Relaxed structures: P4/mmm TaRu(111) on P63/mmc Ru(10-10)

2 cells of TaRu(111) on 3 of Ru(10-10), with [1-10] along [0001]; the film is strained by +1.1% and −0.8% in the plane and +0.1% along its normal. The learned potential PET-MAD placed the film on the substrate, for up to three pairs of terminations. DFT then relaxed up to 6 Å on each side of the interface, with the rest of the substrate held and the rest of the film rigid, and the same atoms of each slab alone.

The interface (44 Ru and 14 Ta atoms), relaxed in r2SCAN+rVV10:
58
Lattice="0 4.2669 0 -8.0975 0 0 0 0 36" pbc="T T F"
Ru -8.097 3.196 6.509
Ru -5.397 3.196 6.509
Ru -2.698 3.196 6.509
Ru -6.746 1.063 7.17
Ru -4.047 1.063 7.17
Ru -1.348 1.063 7.17
Ru -6.749 3.199 8.694
Ru -4.05 3.199 8.694
Ru -1.35 3.199 8.694
Ru -5.399 1.065 9.464
Ru -2.699 1.065 9.464
Ru 0 1.065 9.464
Ru -5.399 3.2 11.048
Ru -2.7 3.2 11.048
Ru -0.001 3.2 11.048
Ru -6.741 1.067 11.799
Ru -4.051 1.067 11.816
Ru -1.357 1.071 11.831
Ru -6.742 3.198 13.334
Ru -4.042 3.182 13.385
Ru -1.371 3.221 13.41
Ru -8.084 1.074 14.124
Ru -5.4 1.057 14.15
Ru -2.727 1.058 14.191
Ru -8.066 3.189 15.606
Ru -5.407 3.207 15.608
Ru -2.743 3.177 15.791
Ru -1.352 1.186 16.384
Ru -6.806 1.022 16.573
Ru -3.992 0.965 16.631
Ta -5.385 2.509 18.019
Ta -0.699 3.783 17.99
Ru -2.511 2.116 18.824
Ru -6.498 0.118 19.235
Ta -3.779 0.09 19.543
Ta -7.821 2.121 19.989
Ru -1.187 0.007 20.715
Ru -5.053 2.226 20.715
Ta -2.595 2.183 21.54
Ta -6.521 0.06 21.787
Ru -3.821 0.057 22.386
Ru -0.1 2.179 22.6
Ta -1.419 0.057 23.455
Ta -5.468 2.191 23.455
Ru -6.909 0.057 24.362
Ru -2.86 2.191 24.362
Ta -4.284 0.057 25.235
Ta -0.236 2.19 25.235
Ru -1.667 0.057 26.197
Ru -5.716 2.191 26.197
Ta -7.072 0.057 27.125
Ta -3.023 2.19 27.125
Ru -4.445 0.057 27.864
Ru -0.396 2.19 27.864
Ta -1.702 0.056 28.936
Ta -5.751 2.19 28.936
Ru -7.198 0.056 29.539
Ru -3.15 2.189 29.539

The strained slab of P4/mmm TaRu(111) alone (14 Ru and 14 Ta atoms), relaxed in r2SCAN+rVV10:
28
Lattice="0 4.2669 0 -8.0975 0 0 0 0 25.6" pbc="T T F"
Ta -1.264 0.057 7.096
Ta -5.317 2.19 7.096
Ru -6.576 0.057 7.922
Ru -2.522 2.19 7.919
Ta -3.893 0.057 8.509
Ta -7.942 2.19 8.519
Ru -1.16 0.057 9.601
Ru -5.205 2.19 9.599
Ta -6.633 0.057 10.55
Ta -2.589 2.19 10.544
Ru -3.962 0.057 11.327
Ru -8.02 2.19 11.334
Ta -1.439 0.057 12.368
Ta -5.488 2.19 12.368
Ru -6.929 0.057 13.276
Ru -2.88 2.19 13.276
Ta -4.304 0.056 14.148
Ta -0.255 2.19 14.148
Ru -1.687 0.057 15.11
Ru -5.736 2.19 15.11
Ta -7.091 0.056 16.038
Ta -3.043 2.189 16.038
Ru -4.464 0.056 16.777
Ru -0.416 2.19 16.777
Ta -1.722 0.056 17.849
Ta -5.771 2.189 17.849
Ru -7.218 0.055 18.452
Ru -3.169 2.188 18.452

The interface (44 Ru and 14 Ta atoms), relaxed in r2SCAN+rVV10:
58
Lattice="0 4.2669 0 -8.0975 0 0 0 0 36" pbc="T T F"
Ru -8.097 3.196 6.515
Ru -5.397 3.196 6.515
Ru -2.698 3.196 6.515
Ru -6.746 1.063 7.177
Ru -4.047 1.063 7.177
Ru -1.348 1.063 7.177
Ru -6.749 3.199 8.7
Ru -4.05 3.199 8.7
Ru -1.35 3.199 8.7
Ru -5.399 1.065 9.47
Ru -2.699 1.065 9.47
Ru 0 1.065 9.47
Ru -5.399 3.2 11.055
Ru -2.7 3.2 11.055
Ru -0.001 3.2 11.055
Ru -6.745 1.062 11.828
Ru -4.048 1.061 11.813
Ru -1.356 1.064 11.822
Ru -6.734 3.197 13.393
Ru -4.055 3.185 13.389
Ru -1.354 3.209 13.393
Ru -5.413 1.067 14.139
Ru -2.687 1.082 14.149
Ru -0.007 1.078 14.109
Ru -5.397 3.174 15.733
Ru -2.677 3.198 15.686
Ru -0.005 3.217 15.699
Ru -6.781 1.044 16.408
Ru -4.007 0.959 16.426
Ru -1.345 1.114 16.438
Ru -1.314 3.389 18.088
Ru -5.343 1.679 18.347
Ta -6.846 3.694 18.451
Ta -2.772 1.393 18.754
Ru -8.07 1.435 19.822
Ru -4.046 3.632 19.93
Ta -1.367 3.582 20.597
Ta -5.46 1.441 20.748
Ru -2.65 1.472 21.577
Ru -6.807 3.571 21.593
Ta -0.081 1.447 22.471
Ta -4.103 3.586 22.504
Ru -5.531 1.454 23.386
Ru -1.482 3.587 23.386
Ta -2.923 1.454 24.293
Ta -6.972 3.587 24.293
Ru -0.351 1.454 25.263
Ru -4.4 3.587 25.263
Ta -5.754 1.454 26.119
Ta -1.705 3.587 26.119
Ru -3.127 1.452 26.981
Ru -7.176 3.586 26.981
Ta -0.436 1.453 28.084
Ta -4.485 3.586 28.084
Ru -5.849 1.454 28.717
Ru -1.801 3.588 28.717
Ta -3.115 1.457 29.509
Ta -7.163 3.59 29.509

The strained slab of P4/mmm TaRu(111) alone (14 Ru and 14 Ta atoms), relaxed in r2SCAN+rVV10:
28
Lattice="0 4.2669 0 -8.0975 0 0 0 0 25.6" pbc="T T F"
Ru -5.182 1.462 7.173
Ru -1.133 3.595 7.173
Ta -2.538 1.462 7.755
Ta -6.587 3.596 7.755
Ru -7.869 1.462 8.71
Ru -3.82 3.595 8.71
Ta -5.219 1.462 9.577
Ta -1.17 3.595 9.576
Ru -2.504 1.462 10.432
Ru -6.553 3.595 10.432
Ta -8.033 1.462 11.418
Ta -3.984 3.595 11.418
Ru -5.508 1.462 12.318
Ru -1.459 3.595 12.318
Ta -2.899 1.462 13.226
Ta -6.948 3.595 13.226
Ru -0.327 1.462 14.196
Ru -4.376 3.596 14.196
Ta -5.73 1.462 15.051
Ta -1.682 3.596 15.051
Ru -3.104 1.461 15.914
Ru -7.152 3.594 15.914
Ta -0.412 1.461 17.017
Ta -4.461 3.595 17.017
Ru -5.826 1.462 17.65
Ru -1.777 3.596 17.65
Ta -3.091 1.465 18.442
Ta -7.14 3.598 18.442
